Relaxed point defects in MoPt3Si4 (Pnma)

Each is one defect in a periodic cell, named by the atoms that it adds and removes. Nearby atoms may have rearranged, and its site needn't be the most stable one. Unless it was free, the lattice is the bulk crystal's, which may come from another functional.

As in place of one Pt atom (AsMo16Pt47Si64), relaxed in r2SCAN:
128
Lattice="5.5312 -6.9983 0 0 13.9967 0 0 0 24.4418" pbc="T T T"
Si 3.756 -2.626 0.477
Si 3.758 0.876 0.478
Si 3.756 4.378 0.477
Si 3.757 7.874 0.474
Pt 0.025 2.626 1.179
Pt 0.022 6.125 1.18
Pt 0.022 9.624 1.18
Pt 0.025 13.122 1.179
Pt 2.79 -0.874 1.81
Pt 2.79 2.626 1.81
Pt 2.79 6.128 1.81
Pt 2.79 9.62 1.81
Si 0.891 0.876 2.671
Si 0.889 4.376 2.672
Si 0.887 7.874 2.676
Si 0.889 11.372 2.672
Si 4.546 -4.374 3.55
Si 4.542 -0.875 3.553
Si 4.542 2.626 3.553
Si 4.546 6.126 3.55
Pt 2.789 -2.627 4.123
Pt 2.789 0.876 4.127
Pt 2.789 4.379 4.123
Pt 2.788 7.874 4.129
Mo 0.036 0.876 5.121
Mo 0.033 4.375 5.119
Mo 0.029 7.874 5.124
Mo 0.033 11.373 5.119
Si 1.847 -0.876 5.495
Si 1.847 2.627 5.495
Si 1.839 6.129 5.494
Si 1.839 9.619 5.494
Si 4.613 -4.379 6.681
Si 4.604 -0.875 6.687
Si 4.604 2.626 6.687
Si 4.613 6.131 6.681
Mo 2.802 -2.639 7.041
Mo 2.802 4.39 7.041
Mo 2.794 0.876 7.063
Mo 2.795 7.874 7.063
Pt 0.032 4.373 8.042
Pt 0.032 11.375 8.042
Pt 0.028 0.876 8.054
Pt 0.012 7.874 8.067
Si 1.79 -0.886 8.626
Si 1.79 2.637 8.626
Si 1.776 6.131 8.632
Si 1.776 9.618 8.632
Si 3.665 -2.672 9.477
Si 3.64 0.876 9.534
Si 3.665 4.423 9.477
Si 3.664 7.874 9.524
Pt 0.022 2.622 10.382
Pt 0.026 6.126 10.385
Pt 0.026 9.622 10.385
Pt 0.022 13.126 10.382
Pt 2.791 -0.948 10.945
Pt 2.791 2.7 10.945
Pt 2.788 6.127 11.015
Pt 2.788 9.621 11.015
Si 1.13 0.876 11.689
Si 1.004 4.368 11.736
Si 0.954 7.874 11.743
Si 1.004 11.38 11.736
Si 4.543 -4.383 12.652
Si 4.552 -0.943 12.652
Si 4.552 2.696 12.652
Si 4.543 6.135 12.652
Pt 2.778 -2.63 13.393
Pt 2.778 4.382 13.393
Pt 2.669 7.874 13.409
As 2.507 0.876 13.776
Pt 5.419 -6.123 13.974
Pt 5.375 0.876 13.99
Pt 0.011 4.31 14.034
Pt 0.011 11.439 14.034
Si 1.885 6.126 14.899
Si 1.885 9.622 14.899
Si 1.893 -1.013 15.017
Si 1.893 2.765 15.017
Si 3.765 -2.647 15.794
Si 3.765 4.399 15.794
Si 3.747 7.874 15.782
Si 3.868 0.876 15.989
Pt 5.511 -4.378 16.407
Pt 5.526 -0.909 16.357
Pt 5.526 2.661 16.357
Pt 5.511 6.13 16.408
Mo 2.754 -0.911 17.421
Mo 2.754 2.663 17.421
Mo 2.739 6.13 17.37
Mo 2.739 9.618 17.37
Si 0.923 7.874 17.73
Si 0.947 0.876 17.766
Si 0.935 4.38 17.784
Si 0.935 11.368 17.784
Si 3.696 7.874 18.931
Si 3.695 -2.636 18.963
Si 3.674 0.876 18.975
Si 3.695 4.388 18.963
Mo 5.507 -4.376 19.332
Mo 5.496 -0.871 19.32
Mo 5.496 2.623 19.32
Mo 5.507 6.128 19.332
Pt 2.747 -0.88 20.335
Pt 2.747 2.632 20.335
Pt 2.746 6.135 20.314
Pt 2.746 9.613 20.314
Si 0.993 0.876 20.902
Si 0.991 4.383 20.896
Si 0.987 7.874 20.892
Si 0.991 11.365 20.896
Si 4.644 -4.376 21.774
Si 4.649 -0.874 21.776
Si 4.649 2.626 21.776
Si 4.644 6.128 21.774
Pt 2.743 -2.63 22.637
Pt 2.745 0.876 22.642
Pt 2.743 4.382 22.637
Pt 2.744 7.874 22.635
Pt 5.513 -6.122 23.27
Pt 5.51 -2.623 23.266
Pt 5.51 0.876 23.267
Pt 5.51 4.375 23.266
Si 1.779 -0.876 23.971
Si 1.779 2.628 23.971
Si 1.777 6.127 23.973
Si 1.777 9.621 23.973

As in place of one Si atom (AsMo16Pt48Si63), relaxed in r2SCAN:
128
Lattice="5.5312 -6.9983 0 0 13.9967 0 0 0 24.4418" pbc="T T T"
Si 3.757 -2.621 0.481
Si 3.76 0.876 0.483
Si 3.757 4.373 0.481
Si 3.754 7.874 0.481
Pt 0.022 2.625 1.188
Pt 0.023 6.125 1.186
Pt 0.023 9.624 1.186
Pt 0.022 13.123 1.188
Pt 2.789 -0.874 1.822
Pt 2.789 2.625 1.822
Pt 2.789 6.123 1.818
Pt 2.789 9.625 1.818
Si 0.886 0.876 2.687
Si 0.886 4.375 2.686
Si 0.886 7.874 2.686
Si 0.885 11.373 2.686
Si 4.538 -4.373 3.565
Si 4.538 -0.874 3.565
Si 4.538 2.626 3.565
Si 4.538 6.125 3.565
Pt 2.782 -2.624 4.146
Pt 2.782 0.876 4.147
Pt 2.782 4.375 4.146
Pt 2.782 7.874 4.145
Mo 0.026 0.876 5.138
Mo 0.026 4.375 5.137
Mo 0.026 7.874 5.138
Mo 0.026 11.373 5.137
Si 1.838 -0.874 5.517
Si 1.838 2.626 5.517
Si 1.838 6.125 5.517
Si 1.838 9.624 5.517
Si 4.604 -4.373 6.704
Si 4.605 -0.874 6.704
Si 4.605 2.625 6.705
Si 4.604 6.125 6.704
Mo 2.793 -2.623 7.084
Mo 2.793 0.876 7.084
Mo 2.793 4.375 7.084
Mo 2.793 7.874 7.084
Pt 0.019 0.876 8.075
Pt 0.019 4.375 8.075
Pt 0.019 7.874 8.076
Pt 0.019 11.374 8.075
Si 1.776 -0.874 8.656
Si 1.776 2.626 8.656
Si 1.776 6.124 8.656
Si 1.776 9.624 8.656
Si 3.655 -2.624 9.535
Si 3.655 0.876 9.534
Si 3.655 4.375 9.535
Si 3.655 7.874 9.534
Pt 0.029 2.626 10.401
Pt 0.029 6.124 10.403
Pt 0.029 9.624 10.403
Pt 0.029 13.122 10.401
Pt 2.796 -0.874 11.035
Pt 2.796 2.625 11.035
Pt 2.794 6.125 11.036
Pt 2.794 9.623 11.036
Si 0.997 0.876 11.74
Si 1 4.375 11.739
Si 0.998 7.874 11.74
Si 1 11.373 11.739
Si 4.55 -4.372 12.686
Si 4.55 -0.874 12.687
Si 4.55 2.626 12.687
Si 4.55 6.124 12.686
Pt 2.752 -2.628 13.398
Pt 2.751 0.876 13.396
Pt 2.752 4.38 13.398
Pt 2.747 7.874 13.401
Pt 5.511 -6.122 14.024
Pt 5.517 -2.618 14.024
Pt 5.518 0.876 14.023
Pt 5.517 4.37 14.024
Si 1.89 -0.878 14.883
Si 1.89 2.63 14.883
Si 1.884 6.124 14.902
Si 1.884 9.625 14.902
Si 3.77 -2.628 15.773
Si 3.776 0.876 15.765
Si 3.77 4.38 15.773
Si 3.751 7.874 15.769
Pt 5.507 -4.352 16.328
Pt 5.506 6.104 16.328
Pt 5.518 -0.868 16.36
Pt 5.518 2.62 16.36
Mo 2.754 -0.876 17.348
Mo 2.754 2.628 17.348
Mo 2.74 6.122 17.357
Mo 2.74 9.626 17.357
Si 0.923 4.376 17.733
Si 0.931 7.874 17.739
Si 0.923 11.373 17.732
As 0.954 0.876 17.758
Si 3.687 -2.619 18.932
Si 3.732 0.876 18.941
Si 3.687 4.371 18.932
Si 3.645 7.874 18.959
Mo 5.491 -4.375 19.321
Mo 5.509 -0.88 19.311
Mo 5.509 2.632 19.311
Mo 5.491 6.127 19.321
Pt 2.749 -0.864 20.304
Pt 2.749 2.616 20.304
Pt 2.743 6.111 20.312
Pt 2.743 9.638 20.312
Si 0.984 0.876 20.918
Si 0.991 4.365 20.891
Si 0.996 7.874 20.889
Si 0.991 11.383 20.891
Si 4.638 -4.369 21.771
Si 4.646 -0.874 21.765
Si 4.646 2.626 21.765
Si 4.638 6.121 21.771
Pt 2.742 -2.615 22.638
Pt 2.743 0.876 22.645
Pt 2.742 4.367 22.638
Pt 2.742 7.874 22.635
Pt 5.507 -6.122 23.268
Pt 5.509 -2.623 23.266
Pt 5.509 0.876 23.263
Pt 5.508 4.375 23.266
Si 1.776 -0.873 23.98
Si 1.776 2.625 23.98
Si 1.776 6.123 23.972
Si 1.776 9.625 23.972
